Relaxed surfaces of NaTaO3 (P4/mbm)

Miller indices refer to the conventional cell with roughly a = 5.6 Å, c = 3.9 Å. A slab's termination, or an adsorbate's site, needn't be the most stable one. Unless it was free, the lattice is the bulk crystal's, which may come from another functional.

A (102) slab (12 Na, 36 O and 12 Ta atoms), relaxed in r2SCAN+rVV10:
60
Lattice="5.4553 0 0 0 11.6035 0 0 0 25.8353" pbc="T T F"
O 2.519 10.149 7.023
Na 5.292 3.02 7.744
O 1.419 7.299 7.802
O 2.854 2.914 7.864
Ta 2.666 8.707 8.044
Na 2.469 0.6 8.086
O 4.435 8.068 8.167
O 0.107 0.909 8.609
Ta 5.439 6.458 8.892
O 1.021 4.854 8.961
O 3.826 5.459 8.986
Ta 2.702 3.78 9.441
O 2.399 9.324 9.77
Na 5.364 9.77 9.813
O 4.295 2.934 10.23
Ta 5.429 1.305 10.37
O 1.555 2.494 10.361
O 0.204 7.117 10.581
O 3.796 0.168 10.688
Na 2.623 7.209 10.901
O 1.046 11.371 11.028
O 2.518 4.761 11.385
Na 0.09 4.457 11.482
Ta 2.671 10.488 11.61
O 4.278 9.307 11.889
O 1.556 8.959 12.324
Na 2.784 2.003 12.373
O 5.423 1.769 12.56
Ta 5.428 7.891 12.663
O 3.825 6.736 12.766
O 1.098 6.336 13.069
Ta 2.7 5.181 13.172
O 2.695 11.303 13.275
O 4.284 4.113 13.511
Na 0.056 11.069 13.462
O 1.55 3.766 13.946
Ta 5.399 2.584 14.225
Na 2.818 8.616 14.354
O 5.246 8.311 14.45
O 3.774 1.702 14.807
Na 5.351 5.864 14.935
O 1.069 1.301 15.147
O 2.932 5.955 15.255
Ta 2.701 0.163 15.465
O 4.283 10.579 15.475
O 1.568 10.139 15.605
Na 2.636 3.302 16.023
O 5.126 3.748 16.065
Ta 5.429 9.292 16.395
O 1.098 7.613 16.849
Ta 2.711 6.614 16.944
O 3.748 8.219 16.874
O 2.835 0.56 17.226
Na 5.197 0.869 17.749
O 1.708 5.004 17.668
Ta 5.393 4.365 17.791
O 4.147 5.773 18.033
O 0.126 10.159 17.971
Na 2.564 10.052 18.091
O 5.247 2.923 18.812

A (101) slab (8 Na, 24 O and 8 Ta atoms), relaxed in r2SCAN+rVV10:
40
Lattice="5.4553 0 0 0 6.7351 0 0 0 27.3414" pbc="T T F"
O 2.479 5.201 6.837
Na 2.016 0.629 7.424
O 5.296 0.767 8.247
Ta 2.779 4.331 8.351
O 4.533 3.69 8.566
O 1.627 2.885 8.668
Ta 5.371 2.075 9.481
Na 0.014 5.648 9.731
O 2.525 5.618 9.688
O 3.731 1.54 10.393
O 1.04 1.022 10.699
O 0.095 3.524 11.181
Ta 2.671 0.174 11.368
Na 2.557 3.362 11.491
O 4.349 5.962 11.819
O 1.639 5.524 12.278
Ta 5.411 4.578 12.733
O 2.686 1.231 12.939
Na 5.377 1.277 12.862
O 3.815 3.731 13.499
O 1.087 3.325 13.842
O 5.413 5.825 14.403
Na 2.649 5.779 14.479
Ta 2.683 2.479 14.608
O 4.367 1.532 15.063
O 1.621 1.094 15.522
Na 5.285 3.694 15.851
Ta 5.399 0.147 15.974
O 2.822 3.533 16.16
O 3.768 6.034 16.642
O 1.004 5.516 16.948
Na 2.742 1.409 17.611
O 5.253 1.438 17.654
Ta 2.643 4.981 17.86
O 4.355 4.171 18.673
O 1.805 3.367 18.775
Ta 0.052 2.725 18.99
O 2.568 6.289 19.094
Na 4.744 6.427 19.918
O 5.207 1.855 20.505

A (100) slab (6 Na, 18 O and 6 Ta atoms), relaxed in r2SCAN+rVV10:
30
Lattice="3.9498 0 0 0 5.4553 0 0 0 30.6593" pbc="T T F"
O 0 4.246 7.49
Na 1.975 0.017 8.117
O 1.975 2.477 8.428
Ta 0 2.858 8.626
O 0 0.92 9.468
O 0 3.719 10.254
Ta 0 0.126 11.177
O 1.975 5.42 11.276
Na 1.975 2.902 11.424
O 0 1.675 12.282
O 0 4.381 12.886
Na 1.975 0.134 13.862
O 1.975 2.695 13.946
Ta 0 2.831 13.995
O 0 1.058 15.009
O 0 3.786 15.65
Ta 0 0.103 16.664
O 1.975 5.423 16.713
Na 1.975 2.861 16.797
O 0 1.654 17.773
O 0 4.402 18.378
Na 1.975 0.174 19.236
O 1.975 2.692 19.383
Ta 0 2.854 19.483
O 0 0.991 20.405
O 0 3.648 21.191
Ta 0 0.131 22.034
O 1.975 5.204 22.231
Na 1.975 2.744 22.542
O 0 1.518 23.169

A (100) slab (8 Na, 24 O and 8 Ta atoms), relaxed in r2SCAN+rVV10 with the first 12 atoms held:
40
Lattice="3.9498 0 0 0 5.4553 0 0 0 36.1145" pbc="T T F"
O 0 1.061 15.026
O 0 3.788 15.633
Ta 0 0 16.693
O 1.975 0 16.693
Na 1.975 2.728 16.693
O 0 1.667 17.754
O 0 4.395 18.361
Na 1.975 0 19.421
Ta 0 2.728 19.421
O 1.975 2.728 19.421
O 0 1.061 20.482
O 0 3.788 21.088
O 0 4.195 7.491
Na 1.975 5.425 8.129
O 1.975 2.432 8.436
Ta 0 2.811 8.63
O 0 0.874 9.472
O 0 3.679 10.256
Ta 0 0.076 11.185
O 1.975 5.391 11.277
Na 1.975 2.859 11.416
O 0 1.646 12.28
O 0 4.346 12.881
Na 1.975 0.056 13.91
O 1.975 2.685 13.952
Ta 0 2.762 13.978
Ta 0 0.034 22.136
Na 1.975 2.783 22.205
O 1.975 5.413 22.162
O 0 1.619 23.234
O 0 4.374 23.834
Na 1.975 0.132 24.698
O 1.975 2.663 24.838
Ta 0 2.804 24.93
O 0 0.951 25.859
O 0 3.602 26.642
Ta 0 0.083 27.485
O 1.975 5.16 27.678
Na 1.975 2.697 27.986
O 0 1.467 28.624

A (101) slab (12 Na, 36 O and 12 Ta atoms), relaxed in r2SCAN+rVV10 with the first 20 atoms held:
60
Lattice="5.4553 0 0 0 6.7351 0 0 0 33.7399" pbc="T T F"
O 1.061 3.282 13.849
Ta 2.728 2.423 14.471
O 0 5.791 14.471
Na 2.728 5.791 14.471
O 4.395 1.564 15.092
O 1.667 1.073 15.448
Ta 0 0.214 16.07
Na 0 3.582 16.07
O 2.728 3.582 16.07
O 3.788 6.09 16.692
O 1.061 5.599 17.048
O 0 1.372 17.67
Na 2.728 1.372 17.67
Ta 2.728 4.74 17.67
O 4.395 3.881 18.292
O 1.667 3.389 18.647
Ta 0 2.53 19.269
Na 0 5.898 19.269
O 2.728 5.898 19.269
O 3.788 1.671 19.891
O 2.526 5.211 6.815
Na 2.032 0.64 7.406
O 5.356 0.789 8.272
Ta 2.83 4.342 8.33
O 4.578 3.706 8.561
O 1.673 2.913 8.675
Ta 5.415 2.097 9.51
O 2.571 5.635 9.672
Na 0.059 5.646 9.773
O 3.765 1.546 10.38
O 1.087 1.046 10.714
O 0.128 3.566 11.2
Ta 2.725 0.141 11.323
Na 2.574 3.368 11.427
O 4.381 5.989 11.846
O 1.665 5.555 12.281
Ta 5.451 4.588 12.81
Na 0 1.221 12.9
O 2.74 1.248 12.901
O 3.786 3.752 13.446
O 1.059 1.202 20.294
O 0.012 3.706 20.839
Na 2.727 3.733 20.84
Ta 2.724 0.366 20.93
O 4.392 6.134 21.459
O 1.653 5.7 21.894
Na 5.301 1.586 22.313
Ta 5.453 4.812 22.417
O 2.855 1.388 22.54
O 3.815 3.908 23.026
O 1.037 3.408 23.36
Na 2.787 6.043 23.967
O 5.298 6.054 24.068
Ta 2.687 2.857 24.23
O 4.401 2.041 25.065
O 1.85 1.248 25.178
Ta 0.102 0.612 25.41
O 2.628 4.165 25.468
Na 4.76 4.314 26.334
O 5.254 6.478 26.925
